Relaxed structures from a DFT study of interstitial Na at the antiphase boundary on (110) in GaAs (F-43m); after sliding sideways from the ideal structure

They can include metastable forms, forms that only their symmetry keeps from distorting, and reference structures, such as a clean host or a free molecule. Many lattices were held, and may come from another functional. Learned potentials proposed many of the starting structures, and made any amorphous part.

A periodic cell with the fault and a point defect at one site (108 As, 108 Ga and 1 Na atoms, charge +1), relaxed in r2SCAN:
217
Lattice="0 11.3437 0 -12.0318 0 0 0 0 36.1827" pbc="T T T"
As -12.028 10.023 0.841
Ga -10.022 3.003 0.934
Ga -6.011 2.993 0.944
Ga -2.001 3.003 0.934
As -12.027 4.416 0.937
As -8.013 4.414 0.933
As -4.01 4.414 0.933
Ga -9.994 8.642 0.933
Ga -2.029 8.642 0.933
Ga -6.012 8.679 0.931
As -8.017 10.091 0.932
As -4.006 10.091 0.932
Ga -12.029 0.049 2.798
Ga -8.007 0.145 2.939
Ga -4.017 0.144 2.939
Ga -12.027 5.834 2.928
Ga -8.004 5.858 2.903
Ga -4.018 5.857 2.904
As -10.006 1.576 2.953
As -6.012 1.575 2.964
As -2.018 1.577 2.954
As -10.021 7.25 2.967
As -6.011 7.28 2.956
As -2.001 7.25 2.967
As -7.931 4.509 4.95
As -4.092 4.508 4.95
As -12.028 10.063 4.943
Na -12.025 1.566 4.996
Ga -6.011 2.987 4.975
Ga -9.873 3.121 4.975
Ga -2.149 3.12 4.975
As -12.027 4.449 4.952
Ga -10.004 8.674 4.979
Ga -6.012 8.689 4.98
Ga -2.021 8.673 4.979
As -8.015 10.103 4.955
As -4.008 10.102 4.955
As -9.99 1.504 6.978
As -6.011 1.495 6.957
As -2.033 1.504 6.978
As -10.023 7.168 6.956
As -6.012 7.192 6.969
As -2.001 7.167 6.956
Ga -8.001 0.022 7.066
Ga -4.021 0.022 7.065
Ga -12.027 5.711 7.073
Ga -8.006 5.732 7.093
Ga -4.017 5.731 7.093
Ga -12.028 11.288 7.17
Ga -12.027 4.213 8.965
Ga -8.012 4.21 8.968
Ga -4.012 4.21 8.968
Ga -8.012 9.886 8.971
Ga -4.009 9.886 8.971
As -10.021 2.76 9.079
As -6.012 2.751 9.063
As -2.003 2.76 9.079
As -10.002 8.406 9.072
As -6.011 8.433 9.078
As -2.02 8.406 9.073
Ga -12.027 9.81 9.054
Ga -10.017 1.232 11.047
Ga -6.012 1.233 11.039
Ga -2.007 1.232 11.047
Ga -10.017 6.891 11.049
Ga -6.011 6.904 11.045
Ga -2.006 6.891 11.05
As -12.027 5.49 11.06
As -8.012 5.488 11.062
As -4.011 5.488 11.063
As -12.028 11.171 11.081
As -8.016 11.166 11.062
As -4.007 11.166 11.062
As -10.022 2.672 13.037
As -6.012 2.669 13.035
As -2.001 2.672 13.037
As -10.021 8.342 13.034
As -6.012 8.344 13.036
As -2.003 8.342 13.034
Ga -12.027 4.086 13.067
Ga -8.015 4.085 13.068
Ga -4.009 4.085 13.068
Ga -12.028 9.755 13.078
Ga -8.017 9.759 13.067
Ga -4.007 9.759 13.067
Ga -10.023 1.249 15.053
Ga -6.013 1.247 15.05
Ga -2.002 1.249 15.052
As -12.028 5.507 15.056
As -8.017 5.506 15.057
As -4.008 5.506 15.057
Ga -10.023 6.921 15.051
Ga -6.013 6.921 15.051
Ga -2.002 6.921 15.051
As -12.028 11.178 15.063
As -8.018 11.177 15.057
As -4.007 11.177 15.057
As -10.023 2.67 17.054
As -6.013 2.669 17.053
As -2.002 2.67 17.054
Ga -12.029 4.086 17.056
Ga -8.017 4.086 17.057
Ga -4.008 4.085 17.057
As -10.023 8.341 17.054
As -6.013 8.341 17.054
As -2.002 8.341 17.054
Ga -12.029 9.756 17.06
Ga -8.018 9.757 17.057
Ga -4.007 9.757 17.057
As -12.029 5.506 19.049
As -8.018 5.507 19.049
As -4.008 5.506 19.049
As -8.019 11.179 19.049
As -4.008 11.179 19.049
Ga -10.024 1.25 19.065
Ga -2.002 1.25 19.065
Ga -6.013 1.25 19.064
Ga -10.024 6.921 19.064
Ga -6.013 6.922 19.065
Ga -2.003 6.921 19.064
As -12.029 11.178 19.05
Ga -12.029 4.087 21.046
Ga -8.019 4.088 21.046
Ga -4.009 4.088 21.046
Ga -12.029 9.759 21.046
Ga -8.019 9.76 21.046
Ga -4.008 9.76 21.046
As -10.024 2.673 21.071
As -6.014 2.673 21.071
As -2.003 2.673 21.071
As -10.024 8.344 21.071
As -6.014 8.345 21.072
As -2.003 8.344 21.071
As -12.029 5.495 23.043
As -8.019 5.495 23.043
As -4.009 5.495 23.043
As -12.03 11.167 23.042
As -8.02 11.167 23.043
As -4.008 11.167 23.043
Ga -10.024 1.232 23.069
Ga -6.014 1.231 23.069
Ga -2.003 1.232 23.069
Ga -10.024 6.904 23.069
Ga -6.014 6.903 23.069
Ga -2.003 6.903 23.069
As -10.024 2.757 25.032
As -6.014 2.757 25.031
As -2.004 2.757 25.032
As -10.024 8.429 25.032
As -6.014 8.429 25.031
As -2.004 8.429 25.032
Ga -12.03 4.21 25.137
Ga -8.019 4.211 25.138
Ga -4.009 4.21 25.138
Ga -12.03 9.882 25.136
Ga -8.019 9.883 25.138
Ga -4.009 9.883 25.138
Ga -12.03 0.045 27.02
Ga -8.019 0.045 27.024
Ga -4.009 0.045 27.024
Ga -12.03 5.715 27.024
Ga -8.019 5.716 27.024
Ga -4.009 5.716 27.023
As -10.025 1.498 27.133
As -6.014 1.498 27.133
As -2.003 1.498 27.133
As -10.024 7.169 27.133
As -6.014 7.17 27.133
As -2.003 7.169 27.133
Ga -10.023 3.023 29.093
Ga -6.013 3.021 29.094
Ga -2.003 3.023 29.093
As -12.029 4.431 29.122
As -8.018 4.431 29.121
As -4.009 4.431 29.121
Ga -10.023 8.693 29.092
Ga -6.013 8.694 29.093
Ga -2.003 8.693 29.092
As -12.029 10.101 29.116
As -8.019 10.102 29.121
As -4.008 10.102 29.121
Ga -12.029 0.165 31.107
Ga -8.019 0.163 31.117
Ga -4.007 0.163 31.117
As -10.023 1.579 31.093
As -6.013 1.577 31.094
As -2.002 1.58 31.093
Ga -12.028 5.837 31.117
Ga -8.017 5.836 31.116
Ga -4.009 5.836 31.116
As -10.022 7.252 31.094
As -6.013 7.253 31.094
As -2.003 7.251 31.094
Ga -10.022 3.003 33.097
Ga -6.012 2.995 33.099
Ga -2.002 3.003 33.097
As -12.028 4.416 33.117
As -8.014 4.412 33.114
As -4.01 4.412 33.114
Ga -10.019 8.671 33.099
Ga -6.012 8.671 33.101
Ga -2.005 8.671 33.099
As -12.028 10.084 33.102
As -8.017 10.088 33.119
As -4.008 10.088 33.119
Ga -12.028 0.178 35.073
Ga -8.017 0.163 35.11
Ga -4.007 0.164 35.109
As -10.02 1.584 35.114
As -6.012 1.58 35.119
As -2.004 1.584 35.114
Ga -12.027 5.831 35.111
Ga -8.011 5.827 35.106
Ga -4.013 5.827 35.106
As -10.016 7.24 35.108
As -2.007 7.24 35.108
As -6.012 7.252 35.116

A periodic cell with the fault and a point defect at one site (108 As, 108 Ga and 1 Na atoms, charge +1), relaxed in r2SCAN:
217
Lattice="0 11.3437 0 -12.0318 0 0 0 0 36.1827" pbc="T T T"
Ga -10.03 3.004 0.969
Ga -6.02 3.003 0.967
Ga -2.009 3.004 0.967
As -8.025 4.418 0.953
As -4.014 4.418 0.953
As -0.003 4.419 0.954
Ga -10.031 8.675 0.967
Ga -6.019 8.675 0.968
Ga -2.009 8.676 0.968
As -8.025 10.089 0.954
As -4.014 10.09 0.954
As -0.004 10.091 0.954
Ga -8.024 0.166 2.949
Ga -4.013 0.166 2.949
Ga -0.003 0.167 2.949
Ga -8.024 5.838 2.949
Ga -4.013 5.838 2.949
Ga -0.003 5.839 2.949
As -10.029 1.581 2.976
As -6.019 1.581 2.976
As -2.008 1.582 2.976
As -10.029 7.253 2.976
As -6.018 7.253 2.976
As -2.008 7.253 2.976
As -8.023 4.433 4.948
As -4.013 4.432 4.948
As -0.003 4.432 4.948
As -8.023 10.104 4.948
As -4.013 10.104 4.948
As -0.003 10.104 4.947
Ga -10.029 3.024 4.971
Ga -6.019 3.023 4.972
Ga -2.008 3.024 4.972
Ga -10.029 8.696 4.972
Ga -6.018 8.695 4.972
Ga -2.008 8.696 4.972
As -10.029 1.5 6.933
As -6.018 1.5 6.937
As -2.007 1.5 6.937
As -10.028 7.172 6.937
As -6.017 7.172 6.936
As -2.007 7.172 6.936
Ga -8.023 0.047 7.04
Ga -4.012 0.047 7.04
Ga -0.002 0.046 7.04
Ga -8.023 5.72 7.04
Ga -4.012 5.719 7.04
Ga -0.002 5.719 7.039
Ga -8.023 4.216 8.927
Ga -4.012 4.215 8.928
Ga -0.002 4.215 8.926
Ga -8.023 9.887 8.927
Ga -4.012 9.888 8.928
Ga -0.002 9.886 8.927
As -10.028 2.762 9.031
As -6.018 2.762 9.036
As -2.007 2.762 9.037
As -10.028 8.433 9.037
As -6.018 8.434 9.036
As -2.008 8.433 9.037
Ga -10.029 1.237 10.986
Ga -6.018 1.24 10.995
Ga -2.007 1.24 10.996
As -8.023 5.502 11.025
As -4.013 5.5 11.026
As -0.003 5.501 11.025
Ga -10.029 6.909 10.997
Ga -6.017 6.91 10.995
Ga -2.009 6.91 10.996
As -8.023 11.173 11.025
As -4.013 11.176 11.025
As -0.003 11.173 11.025
As -10.029 2.684 12.983
As -6.018 2.679 13.001
As -2.009 2.68 13.001
Ga -8.02 4.097 13.02
Ga -4.014 4.097 13.023
Ga -0.006 4.097 13.02
As -10.029 8.352 12.999
As -6.015 8.355 12.996
As -2.011 8.355 12.996
Ga -8.023 9.766 13.018
Ga -4.014 9.773 13.02
Ga -0.004 9.766 13.018
Ga -10.03 1.244 14.966
Ga -6.019 1.258 15.005
Ga -2.01 1.259 15.005
As -8.019 5.528 15.015
As -4.014 5.514 15.025
As -0.01 5.528 15.015
Ga -10.03 6.936 15.006
Ga -6.013 6.938 15.001
Ga -2.016 6.939 15
As -8.022 11.183 15.023
As -4.014 11.186 15.027
As -0.007 11.183 15.023
As -10.031 2.746 16.927
As -6.02 2.672 17.023
As -2.01 2.672 17.023
Ga -7.995 4.125 17.011
Ga -4.015 4.086 17.012
Ga -0.035 4.125 17.011
As -10.032 8.348 17.028
As -6.017 8.349 17.024
As -2.014 8.349 17.024
Ga -8.026 9.761 17.013
Ga -4.015 9.771 17.023
Ga -0.006 9.761 17.013
Ga -10.033 1.371 18.888
Ga -6.013 1.273 19.042
Ga -2.02 1.274 19.043
As -8.026 5.512 19.033
As -4.016 5.486 19.023
As -0.006 5.512 19.033
Ga -10.032 6.927 19.03
Ga -6.011 6.908 19.009
Ga -2.022 6.907 19.01
As -8.012 11.183 19.02
As -4.016 11.188 19.029
As -0.022 11.184 19.019
Ga -8.014 4.106 21.04
Ga -4.017 4.094 21.04
Ga -0.02 4.107 21.04
Ga -7.882 9.662 21.042
Ga -0.153 9.662 21.042
Ga -4.017 9.799 21.039
Na -10.034 11.192 21.049
As -10.033 2.703 21.067
As -6.021 2.675 21.067
As -2.013 2.676 21.068
As -10.033 8.321 21.069
As -5.938 8.272 21.068
As -2.096 8.272 21.068
Ga -6.012 1.248 23.078
Ga -2.022 1.249 23.078
As -8.029 5.493 23.053
As -4.018 5.469 23.064
As -0.007 5.494 23.054
Ga -10.034 6.904 23.094
Ga -6.013 6.884 23.114
Ga -2.023 6.884 23.114
As -8.011 11.166 23.069
As -4.017 11.168 23.057
As -0.024 11.166 23.068
Ga -10.033 1.345 23.235
As -10.033 2.83 25.145
As -6.019 2.75 25.054
As -2.016 2.75 25.054
As -10.033 8.428 25.051
As -6.02 8.428 25.055
As -2.015 8.428 25.055
Ga -7.989 4.242 25.172
Ga -4.018 4.205 25.173
Ga -0.046 4.242 25.172
Ga -8.027 9.879 25.174
Ga -4.018 9.887 25.163
Ga -0.008 9.88 25.174
Ga -8.023 0.042 27.062
Ga -4.017 0.043 27.055
Ga -0.012 0.042 27.062
Ga -8.018 5.731 27.068
Ga -4.017 5.714 27.058
Ga -0.016 5.73 27.068
As -10.034 1.491 27.19
As -6.022 1.497 27.16
As -2.013 1.498 27.159
As -10.033 7.172 27.157
As -6.014 7.179 27.164
As -2.02 7.179 27.164
Ga -10.033 3.026 29.148
Ga -6.021 3.022 29.13
Ga -2.012 3.022 29.13
As -8.026 4.432 29.15
As -4.017 4.431 29.149
As -0.007 4.432 29.15
Ga -10.033 8.693 29.13
Ga -6.019 8.698 29.134
Ga -2.015 8.699 29.134
As -8.028 10.102 29.152
As -4.017 10.109 29.151
As -0.006 10.102 29.152
As -10.032 1.58 31.132
As -6.022 1.582 31.123
As -2.01 1.582 31.123
As -10.032 7.252 31.122
As -6.021 7.252 31.122
As -2.012 7.253 31.122
Ga -8.026 0.165 31.155
Ga -4.016 0.169 31.155
Ga -0.006 0.166 31.155
Ga -8.026 5.838 31.154
Ga -4.016 5.837 31.153
Ga -0.006 5.838 31.154
Ga -10.031 3.005 33.142
Ga -6.021 3.003 33.137
Ga -2.01 3.004 33.136
As -8.026 4.419 33.145
As -4.016 4.418 33.144
As -0.005 4.419 33.145
Ga -10.031 8.675 33.135
Ga -6.02 8.674 33.136
Ga -2.011 8.675 33.136
As -8.025 10.089 33.145
As -4.016 10.09 33.144
As -0.005 10.089 33.145
Ga -8.025 0.167 35.143
Ga -4.014 0.167 35.142
Ga -0.004 0.168 35.143
As -10.03 1.583 35.143
As -6.02 1.583 35.14
As -2.009 1.584 35.14
Ga -8.025 5.84 35.143
Ga -4.014 5.839 35.143
Ga -0.004 5.841 35.143
As -10.03 7.256 35.14
As -6.02 7.255 35.141
As -2.01 7.256 35.141

A periodic cell with the fault and a point defect at one site (108 As, 108 Ga and 1 Na atoms, charge +1), relaxed in r2SCAN:
217
Lattice="0 11.3437 0 -12.0318 0 0 0 0 36.1827" pbc="T T T"
Ga -10.029 2.996 0.944
Ga -6.018 2.996 0.944
Ga -2.008 2.997 0.943
As -8.023 4.41 0.935
As -4.013 4.412 0.936
As -0.003 4.411 0.934
Ga -10.029 8.67 0.937
Ga -6.019 8.669 0.943
Ga -2.007 8.669 0.943
As -8.023 10.084 0.934
As -4.013 10.083 0.935
As -0.003 10.085 0.933
Ga -8.022 0.159 2.925
Ga -4.012 0.158 2.926
Ga -0.002 0.159 2.925
Ga -8.022 5.831 2.924
Ga -4.012 5.834 2.925
Ga -0.002 5.831 2.924
As -10.028 7.245 2.947
As -10.028 1.573 2.958
As -6.017 1.573 2.957
As -2.008 1.574 2.957
As -6.018 7.247 2.957
As -2.006 7.247 2.957
Ga -10.027 3.014 4.949
Ga -6.012 3.02 4.945
Ga -2.009 3.019 4.945
As -8.022 4.423 4.928
As -4.011 4.43 4.929
As 0 4.423 4.928
Ga -10.027 8.691 4.931
Ga -6.016 8.686 4.949
Ga -2.006 8.686 4.949
As -8.021 10.097 4.93
As -4.011 10.095 4.93
As -0.002 10.097 4.929
As -10.026 1.493 6.923
As -6.007 1.5 6.916
As -2.012 1.5 6.916
As -10.026 7.156 6.889
As -6.014 7.162 6.92
As -2.005 7.162 6.92
Ga -4.01 0.035 7.021
Ga -8.011 0.052 7.011
Ga -0.009 0.052 7.01
Ga -8.016 5.707 7.017
Ga -4.01 5.707 7.024
Ga -0.005 5.706 7.018
Ga -8.018 4.2 8.905
Ga -4.008 4.209 8.917
Ga 0.001 4.201 8.906
As -10.024 8.494 8.935
Ga -7.98 9.908 8.907
Ga -4.008 9.87 8.907
Ga -0.037 9.908 8.907
As -10.025 2.748 9.028
As -6.011 2.749 9.024
As -2.007 2.749 9.025
As -6.01 8.415 9.025
As -2.006 8.415 9.025
Ga -10.024 7.01 10.845
Ga -10.025 1.225 10.986
Ga -6.004 1.205 10.965
Ga -2.013 1.205 10.966
As -8.001 5.486 11.011
As -4.008 5.49 11.023
As -0.014 5.488 11.012
Ga -6.003 6.913 11.002
Ga -2.013 6.914 11.002
As -4.008 11.134 11.016
As -12.029 11.158 11.027
As -8.02 11.158 11.027
As -10.023 2.642 13.011
As -5.926 2.592 13.012
As -2.086 2.594 13.012
Ga -7.87 3.981 13.037
Ga -0.142 3.984 13.038
Ga -4.007 4.121 13.041
Na -10.015 5.51 13.032
As -6.012 8.339 13.013
As -2.003 8.34 13.013
As -10.024 8.367 13.013
Ga -8.005 9.77 13.04
Ga -4.008 9.758 13.04
Ga -0.011 9.771 13.04
Ga -10.024 1.248 15.05
Ga -6.003 6.937 15.038
Ga -2.011 6.938 15.038
As -12.029 11.176 15.047
As -8.018 11.176 15.047
Ga -6.002 1.228 15.071
Ga -2.014 1.228 15.07
As -8.001 5.503 15.061
As -4.007 5.508 15.052
As -0.012 5.504 15.06
As -4.008 11.15 15.058
Ga -10.023 7.035 15.192
As -10.024 2.669 17.052
As -6.01 2.669 17.057
As -2.006 2.669 17.056
Ga -12.03 4.082 17.067
Ga -8.017 4.082 17.068
Ga -4.008 4.091 17.059
As -6.013 8.337 17.057
As -2.003 8.336 17.057
Ga -7.988 9.789 17.069
Ga -4.008 9.751 17.069
Ga -0.028 9.789 17.069
As -10.024 8.41 17.153
Ga -10.025 1.256 19.073
Ga -6.007 1.259 19.081
Ga -2.01 1.259 19.079
As -8.017 5.504 19.058
As -4.009 5.507 19.053
As -0.001 5.503 19.058
Ga -10.025 6.908 19.114
Ga -6.014 6.923 19.076
Ga -2.004 6.922 19.075
As -8.013 11.192 19.065
As -4.009 11.179 19.055
As -0.004 11.192 19.065
As -10.025 2.672 21.081
As -6.011 2.676 21.085
As -2.008 2.675 21.084
Ga -8.02 4.086 21.062
Ga -4.009 4.094 21.06
Ga 0 4.085 21.062
As -10.026 8.348 21.098
As -6.014 8.343 21.08
As -2.005 8.343 21.079
Ga -8.017 9.761 21.061
Ga -4.01 9.76 21.057
Ga -0.003 9.761 21.061
Ga -10.026 1.229 23.083
Ga -6.014 1.23 23.085
Ga -2.007 1.23 23.085
As -8.021 5.493 23.056
As -4.01 5.496 23.056
As 0 5.493 23.055
Ga -10.026 6.9 23.095
Ga -6.016 6.903 23.084
Ga -2.005 6.903 23.084
As -8.02 11.165 23.056
As -4.011 11.163 23.054
As -0.001 11.165 23.056
As -10.027 2.753 25.042
As -6.016 2.753 25.044
As -2.007 2.753 25.043
As -10.027 8.426 25.049
As -6.017 8.425 25.044
As -2.006 8.426 25.043
Ga -8.021 4.206 25.154
Ga -4.012 4.207 25.153
Ga -0.001 4.206 25.153
Ga -8.021 9.879 25.154
Ga -4.012 9.879 25.153
Ga -0.001 9.879 25.154
Ga -8.023 0.04 27.04
Ga -4.012 0.04 27.04
Ga -0.002 0.04 27.039
Ga -8.023 5.711 27.04
Ga -4.012 5.712 27.04
Ga -0.002 5.711 27.039
As -10.028 1.493 27.143
As -6.017 1.493 27.144
As -2.007 1.493 27.144
As -10.028 7.164 27.147
As -6.018 7.164 27.144
As -2.007 7.165 27.143
Ga -10.029 3.017 29.108
Ga -6.018 3.016 29.109
Ga -2.008 3.017 29.108
As -8.023 4.425 29.133
As -4.013 4.426 29.132
As -0.003 4.425 29.132
Ga -10.029 8.689 29.109
Ga -6.018 8.688 29.108
Ga -2.008 8.689 29.108
As -8.024 10.097 29.132
As -4.013 10.097 29.132
As -0.003 10.097 29.132
Ga -8.025 0.16 31.131
Ga -4.014 0.16 31.131
Ga -0.004 0.161 31.13
As -10.03 1.575 31.104
As -6.019 1.574 31.104
As -2.009 1.575 31.104
Ga -8.025 5.832 31.131
Ga -4.014 5.832 31.131
Ga -0.004 5.832 31.13
As -10.03 7.247 31.104
As -6.019 7.246 31.104
As -2.009 7.247 31.104
Ga -10.03 2.998 33.112
Ga -6.019 2.997 33.112
Ga -2.009 2.998 33.112
As -8.024 4.411 33.126
As -4.014 4.412 33.126
As -0.004 4.412 33.125
Ga -10.03 8.67 33.111
Ga -6.019 8.668 33.112
Ga -2.009 8.669 33.113
As -8.024 10.084 33.126
As -4.014 10.083 33.126
As -0.004 10.084 33.126
Ga -8.024 0.161 35.119
Ga -4.014 0.161 35.119
Ga -0.003 0.163 35.118
As -10.029 1.577 35.122
As -6.019 1.577 35.122
As -2.009 1.577 35.122
Ga -8.024 5.832 35.119
Ga -4.014 5.833 35.12
Ga -0.003 5.833 35.119
As -10.029 7.248 35.119
As -6.019 7.248 35.122
As -2.008 7.249 35.122

A periodic cell with the fault and a point defect at one site (108 As, 108 Ga and 1 Na atoms, charge +1), relaxed in r2SCAN:
217
Lattice="0 11.3437 0 -12.0318 0 0 0 0 36.1827" pbc="T T T"
Ga -10.026 3.003 0.932
Ga -6.016 3 0.939
Ga -2.005 3.001 0.938
As -8.021 4.417 0.934
As -4.011 4.414 0.931
As 0 4.417 0.934
Ga -10.027 8.672 0.939
Ga -6.015 8.673 0.939
Ga -2.007 8.674 0.938
As -8.021 10.087 0.931
As -4.011 10.089 0.933
As 0 10.087 0.93
Ga -8.018 0.162 2.918
Ga -4.012 0.161 2.924
Ga -0.006 0.162 2.917
As -10.028 1.573 2.944
Ga -8.02 5.839 2.922
Ga -4.012 5.832 2.921
Ga -0.004 5.84 2.921
As -6.016 1.576 2.955
As -2.007 1.577 2.954
As -10.028 7.252 2.957
As -6.014 7.251 2.954
As -2.011 7.251 2.954
Ga -6.018 3.018 4.942
Ga -2.011 3.02 4.941
Ga -10.03 3.059 4.893
As -8.015 4.439 4.932
As -4.015 4.425 4.924
As -0.013 4.44 4.931
Ga -6.009 8.685 4.949
Ga -2.019 8.685 4.949
As -8.02 10.09 4.919
As -4.013 10.105 4.935
As -0.007 10.09 4.917
Ga -10.029 8.683 4.955
As -10.033 1.545 6.879
As -6.002 1.518 6.931
As -2.032 1.519 6.93
As -10.032 7.161 6.924
As -6.011 7.153 6.914
As -2.021 7.152 6.913
Ga -7.965 0.034 6.993
Ga -4.017 0.042 7.027
Ga -0.073 0.033 6.99
Ga -8.024 5.71 7.035
Ga -4.016 5.685 7.025
Ga -0.007 5.709 7.035
Ga -8.009 4.231 8.941
Ga -4.016 4.215 8.941
Ga -0.023 4.23 8.941
Ga -7.874 9.794 8.92
Ga -0.17 9.791 8.919
Ga -4.019 9.912 8.937
As -6.02 2.756 9.049
As -2.013 2.756 9.048
As -10.036 8.405 9.034
Na -10.046 11.268 8.997
As -10.032 2.803 9.062
As -5.943 8.355 9.051
As -2.098 8.351 9.051
Ga -6.015 1.249 11.027
Ga -2.023 1.249 11.026
As -8.032 5.498 11.05
As -0.005 5.496 11.05
Ga -10.035 6.912 11.033
As -4.019 11.169 11.049
As -4.019 5.471 11.058
Ga -6.016 6.884 11.064
Ga -2.021 6.881 11.065
As -8.021 11.176 11.055
As -0.019 11.175 11.055
Ga -10.034 1.351 11.21
As -6.023 2.674 13.034
As -2.015 2.674 13.034
As -10.034 8.353 13.026
As -6.021 8.354 13.033
As -2.015 8.353 13.033
As -10.035 2.754 13.147
Ga -7.997 4.127 13.076
Ga -4.019 4.088 13.072
Ga -0.041 4.127 13.077
Ga -8.029 9.767 13.064
Ga -4.018 9.772 13.061
Ga -0.008 9.767 13.064
Ga -10.034 1.245 15.102
Ga -6.024 1.259 15.055
Ga -2.013 1.26 15.055
As -8.022 5.531 15.07
As -4.018 5.517 15.058
As -0.014 5.531 15.07
Ga -10.034 6.939 15.051
Ga -6.017 6.942 15.06
Ga -2.02 6.942 15.06
As -8.026 11.183 15.059
As -4.018 11.187 15.056
As -0.011 11.183 15.059
As -10.034 2.685 17.081
As -6.022 2.679 17.057
As -2.014 2.679 17.057
Ga -8.024 4.098 17.066
Ga -4.018 4.098 17.062
Ga -0.011 4.098 17.066
As -10.033 8.352 17.057
As -6.019 8.356 17.063
As -2.016 8.356 17.062
Ga -8.027 9.767 17.066
Ga -4.018 9.775 17.065
Ga -0.008 9.767 17.064
Ga -10.033 1.259 19.087
Ga -6.023 1.262 19.073
Ga -2.011 1.261 19.072
As -8.026 5.517 19.057
As -4.017 5.515 19.055
As -0.007 5.517 19.057
Ga -10.033 6.931 19.071
Ga -6.021 6.932 19.074
Ga -2.013 6.932 19.073
As -8.027 11.189 19.056
As -4.017 11.192 19.056
As -0.006 11.188 19.055
As -10.031 2.682 21.087
As -6.021 2.681 21.079
As -2.01 2.681 21.078
Ga -8.025 4.097 21.056
Ga -4.015 4.095 21.054
Ga -0.005 4.097 21.057
As -10.031 8.352 21.077
As -6.02 8.352 21.08
As -2.011 8.352 21.078
Ga -8.026 9.767 21.054
Ga -4.015 9.768 21.054
Ga -0.005 9.767 21.054
Ga -10.03 1.237 23.083
Ga -6.02 1.237 23.078
Ga -2.009 1.238 23.078
As -8.025 5.502 23.052
As -4.014 5.5 23.051
As -0.004 5.502 23.052
Ga -10.03 6.91 23.078
Ga -6.019 6.909 23.079
Ga -2.009 6.91 23.078
As -8.025 11.172 23.051
As -4.014 11.172 23.051
As -0.004 11.172 23.051
As -10.028 2.761 25.042
As -6.018 2.76 25.039
As -2.008 2.761 25.039
As -10.028 8.433 25.04
As -6.018 8.432 25.04
As -2.008 8.433 25.04
Ga -8.023 4.214 25.148
Ga -4.013 4.214 25.147
Ga -0.002 4.214 25.147
Ga -8.023 9.886 25.147
Ga -4.013 9.886 25.147
Ga -0.002 9.886 25.147
Ga -8.022 0.046 27.034
Ga -4.012 0.047 27.034
Ga -0.001 0.047 27.033
Ga -8.022 5.718 27.034
Ga -4.012 5.718 27.034
Ga -0.001 5.719 27.034
As -10.028 1.5 27.142
As -6.017 1.5 27.14
As -2.007 1.5 27.14
As -10.028 7.172 27.14
As -6.017 7.172 27.14
As -2.007 7.172 27.14
Ga -10.026 3.024 29.103
Ga -6.016 3.023 29.103
Ga -2.005 3.024 29.102
As -8.021 4.432 29.129
As -4.011 4.432 29.129
As 0 4.432 29.129
Ga -10.026 8.695 29.102
Ga -6.016 8.695 29.103
Ga -2.006 8.695 29.102
As -8.021 10.104 29.129
As -4.011 10.104 29.129
As 0 10.103 29.128
Ga -8.021 0.166 31.126
Ga -4.01 0.166 31.126
Ga 0 0.166 31.125
As -10.026 1.581 31.101
As -6.015 1.581 31.101
As -2.005 1.581 31.101
Ga -8.02 5.838 31.126
Ga -4.01 5.838 31.125
Ga 0 5.838 31.125
As -10.026 7.253 31.101
As -6.015 7.253 31.101
As -2.005 7.253 31.101
Ga -10.025 3.004 33.105
Ga -6.015 3.002 33.107
Ga -2.004 3.003 33.107
As -8.02 4.417 33.123
As -4.009 4.417 33.123
As 0.001 4.418 33.123
Ga -10.025 8.674 33.107
Ga -6.014 8.674 33.107
Ga -2.004 8.674 33.107
As -8.02 10.089 33.123
As -4.009 10.089 33.124
As 0.001 10.089 33.122
Ga -8.02 0.166 35.113
Ga -4.01 0.166 35.115
Ga 0 0.166 35.113
As -10.026 1.582 35.116
As -6.015 1.582 35.119
As -2.005 1.582 35.118
Ga -8.02 5.837 35.115
Ga -4.01 5.837 35.114
Ga 0 5.838 35.115
As -10.026 7.253 35.119
As -6.015 7.253 35.119
As -2.005 7.253 35.119
